Relaxed structures: amorphous SiO2/HfO2 with an oxide layer of 75% Ra and 25% Sc

Each slab has the added oxide between SiO2 below and HfO2 above. Learned potentials melted, quenched and relaxed it. DFT then relaxed only its middle, for up to 12 steps.

A slab (Hf24O105Ra6Sc2Si24), relaxed in r2SCAN:
161
Lattice="10.5 0 0 0 10.5 0 0 0 30" pbc="T T F"
O 9.89 1.242 5.335
O 2.17 0.05 5.376
O 4.675 0.869 5.401
O 7.197 1.579 5.578
O 4.207 8.718 5.738
O 5.341 3.475 5.857
Si 0.76 0.581 6.029
Si 3.661 10.243 6.006
Si 5.706 1.906 6.121
O 4.379 6.017 6.115
O 2.787 3.875 6.218
Si 8.631 1.666 6.329
Si 4.265 4.461 6.57
Si 4.683 7.5 6.728
O 0.191 9.733 6.735
O 8.65 3.185 6.918
O 0.354 4.46 6.886
O 1.183 1.843 6.954
O 6.298 7.531 6.99
Si 1.56 3.396 7.165
O 8.454 5.859 7.293
Si 9.352 4.511 7.522
O 8.646 0.603 7.571
O 3.704 10.429 7.631
O 5.608 1.663 7.738
Si 7.62 7.162 7.877
O 8.622 8.437 7.874
Si 9.533 9.768 7.878
O 3.813 7.754 8.084
O 4.452 4.374 8.195
Si 4.726 0.668 8.661
O 2.054 3.38 8.711
O 9.582 4.357 9.118
O 10.3 9.976 9.245
O 5.965 10.252 9.321
O 2.284 6.063 9.431
O 7.174 7.118 9.414
Si 3.251 7.373 9.585
Si 4.95 4.081 9.716
Si 2.168 4.5 9.905
O 3.837 1.052 9.976
O 10.269 1.967 10.171
O 5.63 2.705 10.205
O 6.102 5.065 10.204
O 2.338 8.468 10.426
Si 9.929 0.436 10.49
Si 9.979 3.544 10.476
Si 6.141 6.636 10.538
O 4.613 7.173 10.473
O 3.6 4.231 10.587
Si 6.775 10.297 10.736
O 8.326 0.276 10.751
O 0.929 4.216 10.913
O 10.28 7.693 10.95
Si 4.759 1.712 11.173
Si 1.014 8.72 11.344
O 6.724 8.825 11.386
O 0.508 10.271 11.528
O 8.9 3.604 11.639
O 5.886 0.699 11.759
O 6.85 6.546 12.053
O 3.969 2.338 12.387
Si 9.961 7.357 12.547
Sc 7.907 4.811 12.803
Si 7.097 8.069 12.786
O 9.685 5.862 12.958
O 0.887 8.18 12.967
O 8.693 8.246 13.075
O 3.524 4.812 13.456
Si 4.311 3.461 13.578
O 5.988 3.634 13.584
O 6.219 8.284 14.037
Ra 1.031 3.622 14.206
O 3.13 9.409 14.347
O 0.372 0.827 14.725
O 7.873 4.733 14.746
O 3.924 2.614 14.911
Hf 1.311 9.641 14.902
Ra 5.311 0.108 15.199
Si 6.671 3.71 15.17
Ra 4.085 6.984 15.455
O 7.122 2.275 15.673
O 0.469 8.165 16.049
O 5.599 4.474 16.131
O 2.487 4.891 16.231
O 10.241 4.679 16.294
Ra 8.598 6.958 16.522
Hf 3.857 3.572 16.795
O 1.98 10.08 16.804
Ra 9.381 1.482 16.887
O 6.238 8.603 16.92
O 1.847 2.589 17.12
O 4.361 1.722 17.672
Hf 1.006 4.69 17.676
O 2.714 7.173 17.944
Hf 1.137 8.456 17.989
Hf 2.533 0.998 18.091
O 9.799 9.448 18.396
O 0.093 6.523 18.533
O 3.646 4.367 18.631
O 10.23 3.321 18.671
O 5.305 6.622 18.81
Hf 5.94 8.509 18.804
O 4.331 9.934 18.898
Sc 5.588 1.101 19.318
O 1.712 10.059 19.314
O 7.166 10.483 19.291
O 7.672 7.962 19.613
Hf 3.524 6.356 19.708
O 2.061 2.188 19.821
O 5.691 2.962 19.772
O 1.807 4.988 20.131
Hf 8.835 9.6 20.087
O 1.995 7.741 20.332
Hf 3.804 3.218 20.363
Ra 7.104 5.252 20.399
Hf 0.262 2.869 20.462
Hf 0.434 6.437 20.554
Hf 3.181 9.603 20.581
O 9.804 1.157 20.838
O 4.235 1.059 20.921
O 4.482 8.107 20.863
O 9.849 4.696 21.022
O 9.889 8.132 21.034
O 4.444 4.947 21.06
O 3.106 2.918 22.637
O 8.357 2.912 22.633
O 3.099 6.427 22.641
O 8.351 6.421 22.634
O 3.097 9.925 22.638
O 8.348 9.922 22.632
O 0.385 2.919 22.826
O 5.634 2.92 22.825
O 0.378 6.421 22.832
O 5.626 6.422 22.835
O 0.375 9.922 22.832
O 5.625 9.921 22.834
Hf 4.513 1.172 23.121
Hf 9.763 1.171 23.118
Hf 4.517 4.669 23.122
Hf 9.768 4.667 23.116
Hf 4.511 8.173 23.126
Hf 9.762 8.172 23.118
Hf 1.85 2.919 24.22
Hf 7.102 2.916 24.216
Hf 1.848 6.421 24.223
Hf 7.101 6.419 24.219
Hf 1.846 9.923 24.222
Hf 7.098 9.92 24.218
O 0.699 1.175 24.647
O 3.141 1.172 24.595
O 5.951 1.173 24.646
O 8.391 1.166 24.591
O 0.705 4.669 24.646
O 3.145 4.67 24.591
O 5.957 4.668 24.646
O 8.396 4.666 24.585
O 0.699 8.172 24.646
O 3.14 8.177 24.598
O 5.952 8.171 24.649
O 8.392 8.171 24.589

A slab (Hf24O105Ra6Sc2Si24), relaxed in r2SCAN:
161
Lattice="10.5 0 0 0 10.5 0 0 0 30" pbc="T T F"
O 2.688 8.373 5.311
O 8.114 7.74 5.408
O 5.634 8.903 5.35
O 8.917 5.226 5.643
O 0.233 7.231 5.632
O 9.83 2.774 5.855
O 2.514 5.866 5.981
Si 4.132 8.754 6.013
O 1.936 1.716 6.131
O 7.098 3.295 6.059
Si 9.237 6.753 6.071
Si 1.753 7.309 6.158
Si 7.04 8.724 6.155
O 4.581 2.198 6.32
O 4.945 4.82 6.301
Si 8.638 3.799 6.356
O 7.721 10.191 6.374
O 3.812 10.216 6.62
O 10.269 0.332 6.727
Si 0.407 1.832 6.682
Si 5.612 3.394 6.724
Si 3.354 1.25 6.832
Si 3.883 5.871 6.876
O 4.424 7.41 6.901
Si 8.854 0.055 7.486
O 9.16 6.843 7.694
O 6.888 8.104 7.676
O 1.863 7.658 7.778
O 8.757 3.938 7.983
O 0.353 2.418 8.221
O 8.46 1.379 8.336
O 5.71 3.415 8.329
O 3.043 1.366 8.4
O 3.432 5.638 8.431
Si 8.254 7.881 8.548
O 9.001 9.326 8.531
Si 9.342 2.672 8.814
Si 2.546 6.866 9.056
Si 5.612 3.913 9.868
O 1.319 6.123 9.874
Si 3.588 1.493 9.993
O 3.458 7.562 10.146
O 8.018 7.734 10.123
O 5.263 5.488 10.17
O 4.384 0.086 10.338
O 4.601 2.751 10.381
O 9.415 2.893 10.378
O 7.048 3.826 10.625
O 9.316 5.489 10.616
O 6.945 10.075 10.855
Si 8.569 4.108 11.03
Si 4.603 6.739 10.987
O 2.39 1.833 11.053
Si 0.275 6.089 11.107
Si 8.155 9.046 11.12
O 9.609 9.811 11.228
O 5.52 8.049 11.267
Si 5.399 9.73 11.316
O 0.259 7.565 11.713
O 0.651 5.141 12.372
O 4.06 6.113 12.369
Si 10.056 8.805 12.476
Si 2.276 2.304 12.641
O 8.775 3.913 12.632
O 8.399 8.373 12.645
O 5.204 10.036 12.848
O 0.734 2.711 13.025
O 3.319 3.565 13.004
Si 10.353 4.045 13.274
Si 4.17 4.905 13.518
O 2.677 1.094 13.586
O 5.743 4.504 13.671
O 0.324 9.243 13.771
Ra 5.267 1.567 14.263
Ra 6.001 7.828 14.317
Sc 7.653 4.512 14.649
O 9.881 4.356 14.754
O 3.595 5.566 14.865
Sc 1.967 10.131 14.922
O 7.596 6.04 15.795
O 3.727 0.172 15.944
O 2.375 8.23 16.035
O 7.386 9.269 15.989
O 0.726 0.113 16.244
O 7.163 3.42 16.153
Ra 9.94 8.336 16.306
Ra 10.034 2.453 16.755
Hf 3.537 6.283 16.82
O 4.995 7.949 16.766
O 5.041 5.14 17.347
Hf 3.528 9.284 17.375
Hf 7.095 5.031 17.571
O 2.008 5.319 17.673
Hf 6.683 8.936 17.75
Ra 4.627 2.282 17.754
O 8.887 4.447 18.269
O 1.74 2.528 18.379
O 5.219 10.144 18.377
O 7.248 7.043 18.564
O 3.268 7.489 18.612
O 8.118 10.005 18.623
O 2.831 10.43 18.931
O 6.686 3.739 19.288
Hf 1.963 4.287 19.346
O 9.832 1.825 19.488
Hf 1.286 1.005 19.659
O 3.862 3.788 19.696
O 0.103 9.919 20.099
Hf 8.868 3.639 20.154
O 0.198 4.404 20.233
Hf 8.782 0.16 20.363
O 5.18 1.591 20.5
Hf 3.787 7.123 20.517
Ra 0.121 7.238 20.453
O 5.381 8.539 20.482
Hf 4.248 10.359 20.5
Hf 6.915 7.101 20.569
O 5.368 5.803 20.74
Hf 5.401 3.582 20.813
O 2.46 5.674 20.934
O 8.047 5.448 21.027
O 2.472 1.567 21.052
O 7.912 1.939 21.082
O 2.802 8.826 21.093
O 8.045 8.757 21.054
O 4.02 0.107 22.688
O 9.269 0.108 22.687
O 4.015 3.616 22.685
O 9.266 3.609 22.688
O 4.021 7.109 22.686
O 9.27 7.111 22.685
O 1.493 0.11 22.883
O 6.743 0.109 22.879
O 1.49 3.61 22.883
O 6.74 3.61 22.882
O 1.496 7.112 22.877
O 6.745 7.111 22.884
Hf 2.606 1.86 23.172
Hf 7.857 1.86 23.171
Hf 2.608 5.361 23.169
Hf 7.857 5.36 23.171
Hf 2.612 8.861 23.171
Hf 7.861 8.86 23.172
Hf 0.024 0.108 24.271
Hf 5.277 0.108 24.269
Hf 0.02 3.609 24.271
Hf 5.269 3.61 24.269
Hf 0.027 7.11 24.267
Hf 5.274 7.11 24.271
O 3.98 1.866 24.64
O 9.229 1.861 24.644
O 3.977 5.363 24.646
O 9.23 5.363 24.642
O 3.985 8.859 24.645
O 9.236 8.861 24.645
O 1.17 1.859 24.698
O 6.42 1.858 24.694
O 1.17 5.36 24.692
O 6.419 5.359 24.696
O 1.176 8.858 24.694
O 6.426 8.861 24.697

A slab (Hf24O105Ra6Sc2Si24), relaxed in r2SCAN:
161
Lattice="10.5 0 0 0 10.5 0 0 0 30" pbc="T T F"
O 8.064 9.692 5.283
O 6.904 7.275 5.525
O 8.141 2.042 5.725
O 1.685 6.778 5.794
O 9.667 7.594 5.799
O 1.143 9.414 5.788
O 4.306 6.373 5.921
Si 8.178 8.204 5.989
O 1.596 1.596 6.102
O 2.412 4.269 6.162
Si 8.206 0.493 6.278
Si 0.683 7.931 6.322
Si 2.838 5.842 6.448
O 10.346 3.455 6.477
Si 5.647 7.048 6.577
Si 0.858 0.258 6.67
Si 1.409 3.101 6.735
O 9.749 0.4 6.792
Si 8.802 3.103 6.801
O 8.108 4.556 6.976
O 5.395 8.51 7.306
O 6.993 0.261 7.373
O 7.948 8.412 7.609
O 6.148 6.028 7.725
O 2.857 6.079 8.042
O 0.767 7.976 7.953
Si 6.639 9.309 8.041
O 8.52 2.298 8.198
O 1.36 10.481 8.193
O 1.627 2.932 8.322
Si 7.375 5.182 8.293
O 8.504 6.208 8.969
Si 0.899 9.18 9.043
O 6.852 3.969 9.227
Si 2.58 6.727 9.525
Si 9.24 2.319 9.639
O 10.006 3.773 9.644
O 6.498 9.462 9.629
Si 1.149 3.906 9.67
O 9.884 8.912 9.676
O 1.72 5.387 9.946
O 2.01 8.298 9.885
Si 9.158 7.375 9.954
O 10.384 1.248 10.171
O 2.637 1.035 10.429
O 3.954 7.037 10.368
O 7.921 1.971 10.502
Si 6.623 2.958 10.54
O 5.262 2.002 10.636
O 10.255 6.669 10.876
O 7.927 7.732 10.918
Si 1.246 1.554 11.061
O 1.5 3.148 11.066
Si 6.947 8.992 11.137
O 4.257 9.852 11.067
Si 4.075 0.967 11.238
Si 4.165 8.265 11.473
O 6.954 3.847 11.873
O 5.737 8.152 11.906
O 7.608 10.061 12.103
O 0.93 0.907 12.525
Si 10.302 6.353 12.47
O 9.233 5.098 12.64
O 3.175 7.962 12.728
O 3.808 1.345 12.786
O 9.123 2.471 12.814
O 1.355 5.967 12.752
Sc 9.222 0.536 12.874
Si 8.285 3.804 12.864
O 3.929 5.479 13.424
O 9.782 7.509 13.427
Si 2.717 6.539 13.468
Ra 7.136 6.951 13.923
Hf 2.292 1.366 14.077
O 7.675 4.044 14.356
O 9.477 0.257 14.721
O 2.355 3.017 15.137
O 2.4 6.647 15.066
Sc 3.553 4.655 15.227
O 2.499 0.038 15.374
O 7.009 1.684 15.566
Si 6.925 3.288 15.601
O 5.372 3.777 15.624
Ra 0.33 8.527 15.625
O 8.033 8.817 15.803
O 6.167 6.705 16.341
Hf 8.191 0.298 16.377
O 7.537 3.991 16.932
Ra 10.396 4.289 17.083
O 3.789 5.206 17.131
O 9.524 1.272 17.439
O 9.151 6.794 17.391
Hf 5.708 4.952 17.524
Hf 7.456 7.828 17.456
Ra 3.603 1.447 17.558
Ra 3.562 7.827 17.603
O 6.999 9.924 17.887
O 10.245 9.161 18.286
O 1.091 2.505 18.701
O 5.413 3.26 18.666
O 1.214 6.38 18.759
O 6.052 6.457 18.808
Hf 10.476 0.49 19.081
O 2.019 10.245 19.102
Hf 9.983 7.405 19.311
O 4.806 10.048 19.43
O 7.99 8.19 19.518
O 8.66 0.429 19.968
O 8.791 5.821 20.035
Hf 6.838 10.012 20.063
O 3.266 7.897 20.33
O 3.287 4.45 20.41
O 3.405 1.703 20.501
Hf 1.76 2.95 20.526
Hf 4.925 3.081 20.541
Ra 8.55 3.104 20.46
Hf 2.117 6.284 20.581
Hf 7.041 6.569 20.572
Hf 3.216 9.921 20.573
O 0.568 1.354 21.018
O 6.102 1.387 20.979
O 0.589 7.803 20.966
O 0.737 4.648 21.059
O 6.121 4.698 21.063
O 6.115 8.321 21.117
O 2.054 2.971 22.69
O 7.309 2.967 22.698
O 2.058 6.466 22.689
O 7.309 6.461 22.694
O 2.054 9.964 22.689
O 7.303 9.97 22.696
O 4.779 2.967 22.883
O 10.03 2.971 22.894
O 4.782 6.467 22.891
O 10.03 6.47 22.886
O 4.778 9.97 22.891
O 10.024 9.967 22.881
Hf 0.639 1.217 23.169
Hf 5.894 1.219 23.181
Hf 0.645 4.721 23.175
Hf 5.896 4.716 23.177
Hf 0.643 8.221 23.171
Hf 5.892 8.218 23.177
Hf 3.306 2.966 24.273
Hf 8.557 2.968 24.284
Hf 3.306 6.466 24.277
Hf 8.559 6.467 24.279
Hf 3.303 9.967 24.276
Hf 8.557 9.966 24.278
O 2.007 1.217 24.642
O 2.011 8.219 24.646
O 7.263 8.217 24.648
O 4.448 1.222 24.702
O 7.26 1.221 24.657
O 9.702 1.213 24.698
O 2.008 4.722 24.652
O 4.45 4.713 24.697
O 7.26 4.717 24.656
O 9.704 4.722 24.702
O 4.452 8.216 24.702
O 9.705 8.22 24.699

A slab (Hf24O105Ra6Sc2Si24), relaxed in r2SCAN:
161
Lattice="10.5 0 0 0 10.5 0 0 0 30" pbc="T T F"
O 3.106 8.949 5.279
O 0.48 10.253 5.308
O 5.95 8.423 5.43
O 4.925 0.256 5.759
O 8.492 9.428 5.866
O 8.967 1.576 6.008
Si 4.584 9.181 5.956
Si 1.683 9.349 6.002
O 7.892 6.78 6.105
Si 9.61 0.079 6.186
Si 7.364 8.308 6.274
O 0.907 7.991 6.395
O 6.48 2.259 6.522
O 8.209 4.13 6.698
O 10.202 5.732 6.817
Si 8.014 2.541 6.93
Si 5.309 1.259 6.963
Si 8.597 5.654 7.049
O 3.987 2.076 7.332
O 2.145 10.183 7.314
Si 0.682 6.831 7.473
O 4.511 8.769 7.551
O 10.131 0.107 7.743
O 2.105 6.207 7.845
O 7.072 8.589 7.857
O 5.833 0.377 8.226
Si 1.116 0.447 8.307
O 1.533 2.036 8.292
O 8.243 2.182 8.502
Si 3.064 2.583 8.53
Si 5.747 9.278 8.496
O 3.358 4.165 8.597
O 8.265 6.064 8.598
O 0.012 7.313 8.878
Si 2.675 5.5 9.165
Si 9.128 6.954 9.667
O 1.186 10.238 9.75
O 3.588 1.716 9.819
O 3.859 6.343 9.932
O 5.549 8.782 9.96
Si 8.11 2.045 10.117
O 8.479 8.358 10.133
O 7.85 0.458 10.329
O 1.537 5.259 10.276
O 9.501 2.483 10.838
O 6.837 2.808 10.841
O 9.245 6.094 11.03
Si 8.419 9.658 11.076
Si 3.608 1.243 11.365
Si 4.394 6.145 11.449
Si 1.081 10.012 11.359
O 5.544 4.995 11.533
Si 5.482 9.092 11.504
O 9.888 10 11.667
O 4.568 10.412 11.736
O 2.09 0.869 11.831
Si 1.678 5.037 11.885
Si 5.802 3.412 11.961
O 4.376 2.524 12.063
O 1.208 3.501 12.079
O 4.939 7.607 12.075
O 7.043 9.303 12.07
O 1.677 8.867 12.224
Si 10.187 2.88 12.291
O 3.178 5.495 12.336
Si 9.553 5.759 12.591
O 9.273 4.159 12.829
O 0.682 5.93 12.79
O 10.148 1.757 13.396
O 6.225 3.367 13.505
O 8.885 6.582 13.755
Ra 6.702 7.64 14.373
Ra 1.534 0.141 14.569
Sc 4.564 3.005 14.835
O 2.973 2.123 14.995
Ra 8.109 2.144 15.084
O 7.258 10.058 15.876
O 4.124 4.613 16.002
Ra 0.193 5.97 16.011
O 5.543 1.817 16.248
O 9.897 0.491 16.455
O 8.303 7.473 16.501
O 3.829 9.896 16.546
O 5.541 6.733 16.586
O 2.787 6.753 16.908
Hf 5.624 0.021 17.049
Si 4.19 5.892 16.981
Hf 8.8 9.39 17.128
O 0.749 3.427 17.438
O 0.385 8.469 17.48
Sc 2.782 8.632 17.721
O 8.416 2.604 17.809
Ra 3.365 2.663 17.861
Hf 10.335 1.82 18.009
Hf 6.995 7.042 17.995
O 6.879 9.14 18.213
O 4.334 5.42 18.555
O 7.332 5.23 18.694
O 4.46 8.241 18.684
O 1.519 0.867 18.808
O 8.81 7.58 19.03
O 9.251 10.245 18.952
O 5.388 0.517 19.094
Hf 0.051 8.674 19.527
Hf 8.066 3.464 19.567
O 2.044 8.858 19.625
O 5.716 3.28 19.681
Ra 1.763 5.511 19.939
O 9.788 2.202 19.983
Hf 5.596 9.024 20.04
O 9.625 4.79 20.055
O 6.423 7.133 20.193
Hf 5.449 5.189 20.304
Hf 2.201 0.269 20.587
O 3.376 1.901 20.627
Hf 8.661 6.346 20.662
Hf 8.832 0.624 20.761
Hf 5.335 1.622 20.784
O 7.398 1.995 20.905
O 10.467 7.242 20.901
O 7.218 9.841 21.135
O 4.017 9.864 21.131
O 0.209 10.114 21.133
O 3.808 4.72 21.213
O 7.275 4.768 21.224
O 1.979 0.659 22.803
O 5.48 0.658 22.806
O 8.98 0.659 22.806
O 1.981 5.91 22.812
O 5.481 5.906 22.809
O 8.984 5.91 22.809
O 1.984 3.383 23.001
O 5.483 3.38 23.003
O 8.984 3.383 23.006
O 1.984 8.631 23.004
O 5.484 8.63 23.001
O 8.982 8.631 23.003
Hf 0.233 4.498 23.294
Hf 3.734 4.497 23.291
Hf 7.233 4.495 23.291
Hf 0.232 9.746 23.287
Hf 3.734 9.744 23.286
Hf 7.234 9.746 23.29
Hf 1.983 1.908 24.389
Hf 5.482 1.908 24.392
Hf 8.983 1.908 24.392
Hf 1.982 7.16 24.397
Hf 5.482 7.159 24.393
Hf 8.982 7.159 24.393
O 0.232 0.613 24.759
O 3.732 0.612 24.757
O 7.234 0.612 24.764
O 0.235 3.053 24.816
O 3.733 3.054 24.817
O 7.231 3.053 24.818
O 0.232 5.864 24.767
O 3.734 5.863 24.765
O 7.233 5.863 24.762
O 0.232 8.307 24.816
O 3.734 8.305 24.817
O 7.231 8.304 24.817

A slab (Hf24O105Ra6Sc2Si24), relaxed in r2SCAN:
161
Lattice="10.5 0 0 0 10.5 0 0 0 30" pbc="T T F"
O 5.563 3.87 5.346
O 8.309 4.967 5.36
O 2.836 3.386 5.58
O 0.028 6.51 5.62
O 0.514 9.245 5.736
O 0.252 3.848 5.844
O 1.137 1.319 6.038
Si 7.028 4.199 6.048
Si 9.777 5.136 6.082
O 6.629 0.207 6.241
Si 4.324 3.213 6.222
O 9.182 0.542 6.26
O 7.637 2.713 6.256
Si 1.472 2.885 6.317
O 4.456 1.588 6.351
Si 0.607 7.782 6.45
O 4.326 9.26 6.4
Si 0.201 0.11 6.571
Si 5.103 0.162 6.792
Si 7.81 1.194 6.756
O 2.194 7.564 6.768
O 6.644 5.121 7.343
Si 3.623 8.075 7.339
O 4.365 4.037 7.645
O 4.559 6.758 7.552
O 9.522 5.233 7.669
O 10.154 7.907 7.773
O 1.792 2.909 7.908
Si 5.218 5.362 8.111
O 0.399 10.289 8.192
O 5.194 0.178 8.4
O 7.838 1.337 8.358
O 3.38 8.829 8.764
Si 10.381 8.952 9.005
O 8.069 3.841 9.206
Si 8.963 5.164 9.169
Si 2.379 3.102 9.395
Si 4.331 9.848 9.555
Si 7.826 2.316 9.679
O 3.921 2.763 9.735
O 5.405 5.069 9.676
O 8.242 6.507 9.734
O 8.936 9.025 9.751
O 2.169 4.617 9.899
O 0.999 8.527 10.087
O 10.16 4.959 10.207
O 3.305 0.216 10.428
O 1.575 2.127 10.428
O 6.32 2.48 10.361
Si 5.139 3.605 10.37
O 5.239 8.993 10.576
Si 8.532 7.772 10.723
O 8.838 1.886 10.824
Si 1.038 4.968 11.009
Si 2.198 0.902 11.378
O 1.489 6.41 11.575
Si 0.888 7.939 11.607
O 7.283 7.997 11.689
O 9.765 7.697 11.8
O 0.722 0.379 11.852
O 4.817 4.03 11.897
Si 5.681 8.249 11.972
Sc 10.282 2.231 12.101
O 5.029 6.746 12.201
O 0.859 3.969 12.253
O 2.873 1.157 12.813
O 6.991 5.094 12.847
Si 5.375 5.278 12.834
O 1.649 8.61 12.822
Ra 5.519 1.323 13.232
O 5.596 9.179 13.243
O 8.599 3.157 13.664
Sc 1.369 10.409 13.9
Si 8.131 4.733 13.969
O 9.258 5.831 14.003
O 10.449 1.563 14.124
O 7.906 0.618 14.238
O 4.737 4.97 14.271
Ra 1.465 5.791 14.287
Ra 8.175 8.429 14.512
Si 8.903 1.788 14.64
O 0.084 9.342 14.953
O 7.312 4.619 15.412
O 2.389 0.099 15.903
O 4.431 2.455 16.112
O 8.712 2.182 16.209
Hf 5.299 4.269 16.184
O 10.304 4.74 16.424
O 1.706 7.328 16.564
Hf 0.853 9.413 16.791
O 4.383 5.832 16.943
Hf 4.263 0.525 17.09
Hf 8.437 4.073 17.21
O 4.461 8.971 17.337
Ra 1.272 2.56 17.442
O 9.928 8.036 17.506
O 10.159 0.231 17.693
O 6.187 0.798 17.661
O 6.51 3.879 17.735
Hf 0.286 6.197 17.712
Hf 3.374 7.367 17.697
Hf 8.188 0.872 18.129
O 1.883 5.152 18.402
O 8.883 5.606 18.421
O 9.268 2.862 18.609
O 1.853 9.216 18.606
O 3.326 1.135 18.665
O 8.067 9.529 18.743
Hf 9.771 8.718 19.472
O 3.481 7.034 19.63
O 0.346 6.859 19.741
Ra 5.868 8.411 19.875
O 8.034 1.305 20.091
O 0.803 1.712 20.139
Ra 5.526 2.559 20.086
Hf 2.16 0.059 20.151
Hf 2.302 5.595 20.344
O 8.399 7.605 20.437
Hf 9.135 5.772 20.459
Hf 9.562 2.474 20.628
O 7.882 4.251 20.866
O 3.75 4.436 20.861
O 0.295 4.462 20.871
O 0.437 9.636 20.855
O 3.876 9.918 20.886
O 2.243 0.656 22.521
O 5.748 0.653 22.521
O 9.247 0.657 22.522
O 2.252 5.906 22.535
O 5.751 5.905 22.535
O 9.254 5.911 22.541
O 2.247 3.379 22.726
O 5.75 3.378 22.723
O 9.25 3.383 22.73
O 2.252 8.626 22.718
O 5.75 8.624 22.719
O 9.251 8.629 22.727
Hf 0.5 4.497 23.022
Hf 4 4.494 23.015
Hf 7.5 4.497 23.02
Hf 0.502 9.745 23.003
Hf 4.001 9.743 23.001
Hf 7.499 9.742 23.005
Hf 2.247 1.904 24.109
Hf 5.748 1.904 24.108
Hf 9.247 1.904 24.111
Hf 2.253 7.16 24.116
Hf 5.751 7.158 24.117
Hf 9.253 7.161 24.123
O 0.495 0.61 24.478
O 3.998 0.611 24.473
O 7.497 0.61 24.478
O 0.498 3.051 24.544
O 3.998 3.052 24.539
O 7.497 3.052 24.542
O 0.508 5.864 24.498
O 4.003 5.863 24.49
O 7.501 5.863 24.495
O 0.505 8.307 24.537
O 4.002 8.308 24.537
O 7.499 8.306 24.539

A slab (Hf24O105Ra6Sc2Si24), relaxed in r2SCAN:
161
Lattice="10.5 0 0 0 10.5 0 0 0 30" pbc="T T F"
O 8.124 0.929 5.412
O 9.106 3.44 5.613
O 7.974 6.078 5.556
O 7.489 8.835 5.63
O 5.513 0.102 5.726
O 0.269 1.223 5.684
Si 9.298 1.867 6.051
Si 7.098 10.354 6.074
O 2.879 0.58 6.225
O 4.642 2.486 6.317
Si 8.251 4.642 6.335
O 5.643 7.14 6.35
Si 7.268 7.373 6.31
O 6.774 4.021 6.535
O 1.047 9.253 6.489
Si 1.318 0.357 6.605
Si 4.408 0.924 6.609
O 4.247 4.987 6.572
O 2.831 7.26 6.669
Si 5.257 3.793 7.004
Si 4.265 6.544 6.992
Si 1.547 7.996 7.395
O 7.22 0.104 7.686
O 9.171 1.807 7.671
O 9.016 5.047 7.724
O 0.276 7.023 7.678
O 8.074 7.434 7.743
O 1.049 0.831 8.142
O 4.71 0.629 8.199
Si 9.333 6.546 8.298
O 5.75 8.758 8.503
O 5.366 3.629 8.616
O 4.401 6.579 8.614
Si 6.03 10.327 8.74
Si 10.263 1.562 8.823
O 2.059 8.61 8.803
O 2.837 3.448 9.176
O 0.238 2.976 9.433
Si 5.106 7.71 9.542
O 9.548 0.508 9.804
Si 4.346 3.332 9.813
O 9.495 6.363 9.912
O 6.453 0.215 10.217
Si 1.593 3.24 10.269
Si 2.394 8.55 10.375
O 4.776 1.955 10.532
O 6.328 7.331 10.512
O 4.015 8.42 10.525
O 1.732 7.207 10.924
O 4.417 4.421 11.039
Si 8.958 0.093 11.227
O 1.671 1.909 11.233
O 1.578 4.569 11.169
Si 6.174 1.424 11.334
O 8.353 9.083 11.26
Si 9.342 5.665 11.401
O 2.068 9.808 11.384
O 9.076 4.116 11.528
Si 7.29 7.921 11.672
O 7.909 1.18 11.839
O 6.475 3.05 11.911
Si 1.641 5.978 11.992
O 8.137 6.572 12.049
Si 1.326 0.599 12.139
O 10.254 0.123 12.209
Si 5.2 4.003 12.395
O 0.056 6.089 12.496
O 5.503 0.684 12.649
Sc 8.345 3.037 13.107
O 6.561 8.224 13.072
O 5.611 5.269 13.236
O 2.669 6.167 13.166
O 4.418 2.987 13.474
O 1.752 0.846 13.675
Ra 3.833 8.837 13.656
Si 5.315 1.663 13.966
Sc 7.18 6.273 13.98
O 8.495 4.7 14.214
O 9.595 1.973 14.289
O 6.76 2.138 14.497
Ra 8.238 9.977 14.728
O 8.768 7.302 14.933
O 4.522 0.693 14.951
O 1.017 4.142 15.019
Hf 10.178 5.797 15.021
Hf 0.844 2.205 15.124
Ra 3.665 5.159 15.393
O 6.29 6.379 15.725
O 1.2 6.948 15.747
O 3.111 9.138 16.308
O 2.537 2.211 16.588
O 9.318 5.468 16.728
Hf 3.732 0.545 16.821
Ra 7.767 3.278 16.835
Hf 7.791 6.927 16.887
O 10.485 2.325 16.961
O 7.613 8.847 17.027
Hf 1.513 8.167 17.275
O 0.501 9.855 17.472
O 5.367 1.092 17.67
Hf 1.269 3.519 17.996
O 2.875 4.805 18.31
O 6.838 5.799 18.304
O 0.126 7.161 18.486
O 2.991 10.479 18.694
O 2.69 7.69 18.909
Hf 0.877 0.457 19.083
O 10.138 4.155 19.126
Ra 7.229 10.15 19.17
O 1.699 2.284 19.37
O 7.443 2.63 19.475
O 9.589 1.056 19.692
Hf 3.221 6.003 19.891
Ra 4.61 2.409 19.968
Hf 9.968 6.213 20.013
O 8.282 7.499 20.029
Hf 6.593 6.42 20.141
O 4.895 7.606 20.061
Hf 3.415 9.206 20.167
Hf 9.079 2.912 20.312
O 4.907 5.073 20.634
O 8.347 4.98 20.734
O 1.408 5.557 20.664
O 1.485 9.909 20.669
O 4.909 10.329 20.709
O 3.151 1.264 22.306
O 6.651 1.264 22.308
O 10.151 1.257 22.309
O 3.152 6.515 22.311
O 6.651 6.516 22.313
O 10.155 6.506 22.313
O 3.152 3.989 22.507
O 6.655 3.99 22.501
O 10.153 3.981 22.504
O 3.152 9.237 22.508
O 6.651 9.238 22.507
O 10.152 9.23 22.494
Hf 1.402 5.102 22.796
Hf 4.903 5.106 22.792
Hf 8.405 5.104 22.795
Hf 1.401 10.351 22.788
Hf 4.901 10.354 22.794
Hf 8.402 10.353 22.789
Hf 3.151 2.516 23.892
Hf 6.652 2.52 23.89
Hf 10.151 2.513 23.895
Hf 3.151 7.766 23.897
Hf 6.651 7.769 23.898
Hf 10.152 7.768 23.893
O 1.4 1.221 24.26
O 4.899 1.226 24.263
O 8.4 1.223 24.261
O 1.4 3.663 24.324
O 4.904 3.666 24.316
O 8.402 3.665 24.321
O 1.404 6.473 24.267
O 4.9 6.475 24.266
O 8.402 6.475 24.266
O 1.397 8.915 24.319
O 4.902 8.917 24.325
O 8.405 8.918 24.317
